Relaxed point defects in VRe2Si2 (I4/mmm)

Each is one defect in a periodic cell, named by the atoms that it adds and removes. Nearby atoms may have rearranged, and its site needn't be the most stable one. Unless it was free, the lattice is the bulk crystal's, which may come from another functional.

One interstitial H atom (HRe8Si8V4, net moment 4.8 μB), relaxed in r2SCAN with the lattice free:
21
Lattice="-6.2324 0.0002 -0.0002 0.0002 -6.2269 0 4.6747 -4.6704 6.9575" pbc="T T T"
V -6.195 -6.192 0.002
V -3.113 -6.192 0.003
V -6.143 -3.14 0.001
V -3.167 -3.141 0.002
H -1.539 -2.301 0.004
Re -4.656 -4.666 1.607
Re -1.537 -4.666 1.606
Re -4.654 -1.542 1.606
Re -1.538 -1.534 1.642
Si -3.099 -6.211 2.777
Si 0.022 -6.214 2.784
Si -3.1 -3.104 2.776
Si 0.023 -3.105 2.772
Si -1.535 -7.772 4.193
Si 1.575 -7.775 4.186
Si -1.536 -4.656 4.178
Si 1.575 -4.656 4.182
Re 3.135 -6.204 5.324
Re 0.02 -9.337 5.352
Re 3.136 -9.337 5.352
Re 0.021 -6.212 5.36
